Relaxed point defects in C (Fd-3m)

Each is one defect in a periodic cell, named by the atoms that it adds and removes. Nearby atoms may have rearranged, and its site needn't be the most stable one. Unless it was free, the lattice is the bulk crystal's, which may come from another functional.

Mn in place of one C atom (C279Mn, charge -1), relaxed in r2SCAN:
280
Lattice="0 -7.1207 10.681 -7.1207 -10.681 0 10.681 0 -7.1207" pbc="T T T"
Mn 4.004 -10.236 -6.675
C 9.316 -1.366 -6.691
C 4.893 -7.56 -5.787
C 6.677 -5.782 -5.785
C 8.454 -4.007 -5.785
C 8.451 -0.445 -5.787
C 2.997 -9.229 -5.668
C 2.194 -10.221 -4.865
C 3.989 -8.425 -4.866
C 5.783 -6.673 -4.897
C 7.565 -4.895 -4.895
C 5.784 -3.116 -4.895
C 9.348 -3.117 -4.896
C 7.564 -1.335 -4.897
C 3.116 -11.124 -4.001
C 1.309 -9.348 -3.979
C 4.893 -9.345 -4.002
C 6.673 -7.566 -4.007
C 3.116 -7.539 -3.98
C 4.895 -5.781 -4.003
C 6.676 -4.004 -4.005
C 4.895 -2.226 -4.004
C 8.457 -2.223 -4.007
C 6.674 -0.446 -4.003
C 2.226 -12.015 -3.114
C 0.431 -10.233 -3.1
C 4.005 -10.234 -3.116
C 5.782 -8.456 -3.115
C 2.219 -8.45 -3.105
C 0.445 -6.673 -3.114
C 4.001 -6.66 -3.102
C 7.564 -6.677 -3.117
C 2.225 -4.892 -3.112
C 5.785 -4.893 -3.115
C 4.004 -3.114 -3.113
C 7.568 -3.114 -3.117
C 5.786 -1.336 -3.115
C 3.115 -12.908 -2.223
C -2.222 -11.126 -2.226
C 1.332 -11.126 -2.221
C 4.895 -11.124 -2.227
C -0.453 -9.345 -2.216
C 3.112 -9.343 -2.224
C 1.332 -7.562 -2.219
C 4.892 -7.562 -2.224
C -0.443 -5.784 -2.224
C 3.116 -5.777 -2.216
C 6.674 -5.785 -2.227
C 1.336 -4.006 -2.225
C 4.896 -4.003 -2.224
C 8.456 -4.005 -2.227
C 3.115 -2.223 -2.222
C 6.677 -2.225 -2.225
C 2.225 -13.797 -1.336
C 0.445 -12.017 -1.333
C 4.005 -12.012 -1.339
C -1.338 -10.235 -1.33
C 2.223 -10.234 -1.334
C 5.784 -10.235 -1.336
C -3.106 -8.45 -1.339
C 0.442 -8.453 -1.331
C 4.003 -8.455 -1.335
C 7.563 -8.456 -1.338
C -1.332 -6.672 -1.335
C 2.224 -6.672 -1.331
C 5.781 -6.676 -1.339
C 0.447 -4.895 -1.334
C 4.006 -4.891 -1.33
C 7.566 -4.896 -1.338
C 2.225 -3.115 -1.332
C 5.788 -3.115 -1.335
C 4.008 -1.334 -1.333
C 4.895 -12.898 -0.454
C 6.667 -7.565 -0.454
C 3.115 -14.685 -0.448
C 1.335 -12.907 -0.444
C -4 -11.124 -0.443
C -0.445 -11.126 -0.443
C 3.113 -11.125 -0.446
C -2.225 -9.344 -0.442
C 1.334 -9.344 -0.444
C 4.892 -9.345 -0.446
C -0.445 -7.563 -0.442
C 3.114 -7.564 -0.444
C -3.98 -7.539 -0.443
C -2.217 -5.777 -0.444
C 1.336 -5.784 -0.442
C 4.895 -5.786 -0.445
C 8.454 -5.786 -0.45
C -0.443 -4.004 -0.445
C 3.119 -4.006 -0.441
C 6.678 -4.007 -0.446
C 1.336 -2.228 -0.442
C 4.9 -2.227 -0.444
C 0.447 -13.798 0.446
C 4.008 -13.782 0.43
C -1.333 -12.017 0.447
C 2.224 -12.015 0.444
C 5.785 -12.013 0.441
C -3.115 -10.235 0.447
C 0.444 -10.234 0.446
C 4.003 -10.236 0.443
C -1.334 -8.454 0.447
C 2.224 -8.455 0.446
C 5.781 -8.457 0.442
C -4.866 -8.425 0.43
C -3.101 -6.661 0.443
C 0.445 -6.674 0.448
C 4.005 -6.676 0.446
C 7.553 -6.68 0.43
C -1.331 -4.892 0.445
C 2.227 -4.896 0.448
C 5.79 -4.9 0.445
C 9.347 -4.898 0.443
C 0.447 -3.115 0.446
C 4.021 -3.129 0.45
C 2.256 -1.364 0.462
C 1.337 -14.689 1.336
C -3.979 -12.931 1.335
C -0.443 -12.907 1.335
C 3.114 -12.903 1.331
C -2.222 -11.126 1.337
C 1.334 -11.124 1.334
C 4.892 -11.126 1.333
C -4.001 -9.346 1.335
C -0.445 -9.344 1.336
C 3.114 -9.346 1.334
C 6.67 -9.349 1.332
C -2.222 -7.562 1.336
C 1.335 -7.565 1.336
C 4.894 -7.567 1.334
C 8.431 -7.565 1.309
C -0.444 -5.784 1.338
C 3.116 -5.787 1.337
C 6.675 -5.789 1.332
C 10.237 -5.788 1.33
C 1.338 -4.007 1.338
C 4.904 -4.014 1.335
C -0.443 -2.23 1.335
C -5.668 -11.243 1.453
C 4.021 -15.547 2.194
C -1.332 -13.799 2.226
C 2.226 -13.795 2.225
C -3.105 -12.02 2.231
C 0.445 -12.015 2.224
C 4.003 -12.016 2.223
C -1.334 -10.235 2.226
C 2.224 -10.235 2.224
C 5.781 -10.239 2.223
C -3.114 -8.456 2.225
C 0.446 -8.455 2.226
C 4.005 -8.457 2.225
C 7.556 -8.463 2.219
C -1.334 -6.675 2.227
C 2.226 -6.677 2.226
C 5.786 -6.679 2.224
C 9.317 -6.692 2.194
C 0.447 -4.897 2.227
C 4.009 -4.9 2.227
C 7.566 -4.899 2.225
C 2.232 -3.125 2.232
C -6.66 -12.046 2.256
C -4.865 -10.25 2.255
C 1.332 -16.469 3.115
C -0.446 -14.686 3.114
C 3.115 -14.682 3.115
C -5.787 -12.932 3.142
C -2.22 -12.907 3.117
C 1.332 -12.903 3.114
C 4.893 -12.906 3.114
C -3.98 -11.123 3.141
C -0.445 -11.124 3.115
C 3.114 -11.125 3.113
C 6.667 -11.134 3.115
C 8.43 -9.372 3.117
C -2.222 -9.344 3.118
C 1.335 -9.346 3.115
C 4.894 -9.347 3.114
C -0.443 -7.565 3.117
C 3.116 -7.566 3.115
C 6.674 -7.569 3.113
C -2.226 -5.786 3.116
C 1.337 -5.787 3.117
C 4.897 -5.788 3.115
C -0.445 -4.009 3.119
C 3.119 -4.011 3.118
C -1.334 -15.578 4.004
C 2.195 -15.547 4.019
C -3.113 -13.797 4.006
C 0.432 -13.784 4.006
C 4.003 -13.796 4.005
C -4.89 -12.02 4.014
C -1.336 -12.013 4.007
C 2.224 -12.015 4.004
C 5.78 -12.019 4.004
C 7.551 -10.251 4.003
C -3.102 -10.237 4.019
C 0.445 -10.236 4.005
C 4.004 -10.237 4.004
C -1.334 -8.455 4.005
C 2.226 -8.457 4.005
C 5.784 -8.458 4.004
C 0.447 -6.677 4.006
C 4.007 -6.678 4.005
C 7.566 -6.677 4.003
C -1.335 -4.897 4.006
C 2.228 -4.9 4.009
C 0.448 -3.13 4.02
C -0.444 -16.467 4.894
C -2.224 -14.687 4.894
C 1.31 -14.661 4.893
C -4.003 -12.907 4.899
C -0.451 -12.901 4.893
C 3.113 -12.903 4.896
C -2.219 -11.124 4.902
C 1.335 -11.126 4.894
C 4.894 -11.126 4.895
C -4.005 -9.344 4.897
C -0.444 -9.345 4.895
C 3.116 -9.347 4.894
C 6.672 -9.349 4.895
C -2.226 -7.566 4.894
C 1.337 -7.567 4.895
C 4.897 -7.568 4.894
C -0.445 -5.787 4.896
C 3.118 -5.788 4.896
C 1.336 -4.014 4.903
C -3.112 -15.577 5.782
C 0.436 -15.572 5.79
C -4.893 -13.797 5.785
C -1.337 -13.795 5.786
C 2.22 -13.786 5.79
C -3.113 -12.016 5.788
C 0.443 -12.017 5.782
C 4.004 -12.014 5.786
C -1.332 -10.238 5.786
C 2.226 -10.236 5.784
C 0.447 -8.457 5.784
C 4.006 -8.457 5.784
C -1.335 -6.677 5.784
C 2.227 -6.678 5.785
C 5.789 -6.676 5.781
C 0.446 -4.901 5.789
C -2.217 -16.467 6.668
C -4.003 -14.686 6.672
C -0.448 -14.684 6.677
C -2.226 -12.907 6.676
C 1.334 -12.901 6.677
C -4.006 -11.124 6.674
C -0.443 -11.132 6.67
C 3.115 -11.124 6.677
C -2.227 -9.347 6.671
C 1.337 -9.348 6.672
C -0.445 -7.568 6.673
C 3.119 -7.567 6.673
C 1.337 -5.788 6.676
C -3.1 -17.355 7.552
C -4.889 -15.573 7.557
C -1.335 -15.574 7.566
C -3.115 -13.796 7.565
C -1.335 -12.019 7.564
C -3.116 -10.237 7.563
C 0.444 -10.249 7.553
C -1.339 -8.462 7.556
C 2.226 -8.455 7.564
C 0.446 -6.678 7.566
C -3.979 -16.469 8.431
C -5.788 -14.661 8.429
C -0.442 -9.371 8.431
C -2.221 -14.683 8.455
C -4.005 -12.902 8.453
C -2.227 -11.129 8.453
C 1.335 -7.565 8.452
C -4.865 -17.341 9.317
C -4.892 -13.787 9.34
C -3.116 -12.016 9.344
C -1.339 -10.245 9.341
C 0.431 -8.486 9.317
C -5.669 -16.35 10.119
C -0.562 -7.684 10.119
